Relaxed crystal structures

NaAuS2 (C2/m), relaxed in HSE06:
{"group": "C2/m", "cell": {"a": 8.569, "b": 3.519, "c": 7.037, "beta": 118.94}, "sites": [["Na", "2a", 0, 0, 0], ["Au", "2c", 0, 0, 0.5], ["S", "4i", 0.3839, 0, 0.2473]]}

NaCuO2 (C2/m), relaxed in HSE06:
{"group": "C2/m", "cell": {"a": 6.47, "b": 2.718, "c": 6.241, "beta": 122.52}, "sites": [["Na", "2b", 0, 0.5, 0], ["Cu", "2c", 0, 0, 0.5], ["O", "4i", 0.3436, 0, 0.2756]]}

NaAuSe2 (C2/m), relaxed in HSE06:
{"group": "C2/m", "cell": {"a": 9.265, "b": 3.728, "c": 7.155, "beta": 120.42}, "sites": [["Na", "2a", 0, 0, 0], ["Au", "2c", 0, 0, 0.5], ["Se", "4i", 0.3776, 0, 0.2356]]}

NaAuSeS (Cm), relaxed in HSE06:
{"group": "Cm", "cell": {"a": 8.88, "b": 3.609, "c": 7.129, "beta": 119.31}, "sites": [["Na", "2a", 0, 0, 0], ["Au", "2a", 0.9849, 0, 0.467], ["S", "2a", 0.3713, 0, 0.2192], ["Se", "2a", 0.6107, 0, 0.7336]]}

NaCuS2 (C2/m), relaxed in HSE06:
{"group": "C2/m", "cell": {"a": 8.568, "b": 3.387, "c": 6.764, "beta": 120.32}, "sites": [["Na", "2a", 0, 0, 0], ["Cu", "2c", 0, 0, 0.5], ["S", "4i", 0.3879, 0, 0.258]]}

NaAuS2 (Pmmm), relaxed in HSE06:
{"group": "Pmmm", "cell": {"a": 4.148, "b": 3.437, "c": 6.531}, "sites": [["Au", "1a", 0, 0, 0], ["Na", "1d", 0.5, 0, 0.5], ["S", "2r", 0, 0.5, 0.2447]]}

KNaAu2S4 (C2/m), relaxed in HSE06:
{"group": "C2/m", "cell": {"a": 12.699, "b": 3.54, "c": 9.198, "beta": 97.7}, "sites": [["Na", "2a", 0, 0, 0], ["K", "2d", 0, 0.5, 0.5], ["Au", "4i", 0.2481, 0, 0.226], ["S", "4i", 0.625, 0, 0.2182], ["S", "4i", 0.871, 0, 0.2382]]}

NaS (P-62m), relaxed in HSE06:
{"group": "P-62m", "cell": {"a": 7.625, "c": 5.381}, "sites": [["Na", "3g", 0.3097, 0, 0.5], ["Na", "3f", 0.6433, 0, 0], ["S", "2e", 0, 0, 0.1967], ["S", "4h", "1/3", "2/3", 0.3019]]}

NaSe (P-62m), relaxed in HSE06:
{"group": "P-62m", "cell": {"a": 8.001, "c": 5.697}, "sites": [["Na", "3g", 0.3166, 0, 0.5], ["Na", "3f", 0.6503, 0, 0], ["Se", "2e", 0, 0, 0.2105], ["Se", "4h", "1/3", "2/3", 0.2883]]}

Na3SeS2 (P-62m), relaxed in HSE06:
{"group": "P-62m", "cell": {"a": 7.758, "c": 5.515}, "sites": [["Na", "3g", 0.3238, 0, 0.5], ["Na", "3f", 0.6375, 0, 0], ["Se", "2e", 0, 0, 0.2159], ["S", "4h", "1/3", "2/3", 0.306]]}

NaTe (P63/mmc), no spin, relaxed in HSE06:
{"group": "P6_3/mmc", "cell": {"a": 4.902, "c": 6.229}, "sites": [["Na", "2c", "1/3", "2/3", 0.25], ["Te", "2a", 0, 0, 0]]}

Na2LiSe3 (P1), relaxed in HSE06:
{"group": "P1", "cell": {"a": 7.782, "b": 7.923, "c": 5.55, "alpha": 92.71, "beta": 88.43, "gamma": 120.53}, "sites": [["Li", "1a", 0.32, 0.01, 0.52], ["Li", "1a", 0.3453, 0.2848, 0.0525], ["Na", "1a", 0.0058, 0.3041, 0.4849], ["Na", "1a", 0.677, 0.6618, 0.4885], ["Na", "1a", 0.644, 0.9753, 0.9728], ["Na", "1a", 0.0084, 0.6318, 0.9754], ["Se", "1a", 0.0197, 0.9679, 0.2281], ["Se", "1a", 0.0244, 0.0171, 0.8026], ["Se", "1a", 0.6423, 0.2808, 0.304], ["Se", "1a", 0.6469, 0.3266, 0.7372], ["Se", "1a", 0.3361, 0.6097, 0.1716], ["Se", "1a", 0.3312, 0.6964, 0.5949]]}

Na2LiSe3 (Pm), no spin, relaxed in HSE06:
{"group": "Pm", "cell": {"a": 7.757, "b": 5.615, "c": 7.742, "beta": 119.89}, "sites": [["Li", "1b", 0, 0.5, 0.32], ["Li", "1a", 0.3395, 0, 0.3326], ["Na", "1b", 0.3243, 0.5, -0.0125], ["Na", "1b", 0.6955, 0.5, 0.682], ["Na", "1a", 1.0054, 0, 0.6485], ["Na", "1a", 0.6506, 0, -0.0139], ["Se", "2c", 1.0184, 0.2137, 0.0174], ["Se", "2c", 0.3267, 0.2854, 0.6342], ["Se", "2c", 0.6764, 0.2856, 0.3257]]}

NaAuO2 (C2/m), relaxed in PBE:
{"group": "C2/m", "cell": {"a": 6.843, "b": 3.05, "c": 6.626, "beta": 124.83}, "sites": [["Na", "2b", 0, 0.5, 0], ["Au", "2c", 0, 0, 0.5], ["O", "4i", 0.3458, 0, 0.2538]]}

NaAuS2 (Amm2), no spin, relaxed in HSE06:
{"group": "Amm2", "cell": {"a": 4.336, "b": 3.513, "c": 12.351}, "sites": [["Au", "2a", 0, 0, 0], ["S", "2a", 0, 0, 0.6283], ["S", "2a", 0, 0, 0.3747], ["Na", "2b", 0.5, 0, 0.225]]}

NaLiAu2S4 (C2/m), relaxed in HSE06:
{"group": "C2/m", "cell": {"a": 11.985, "b": 3.515, "c": 8.165, "beta": 96.88}, "sites": [["Na", "2a", 0, 0, 0], ["Li", "2d", 0, 0.5, 0.5], ["Au", "4i", 0.249, 0, 0.2706], ["S", "4i", 0.6177, 0, 0.2561], ["S", "4i", 0.8805, 0, 0.2815]]}
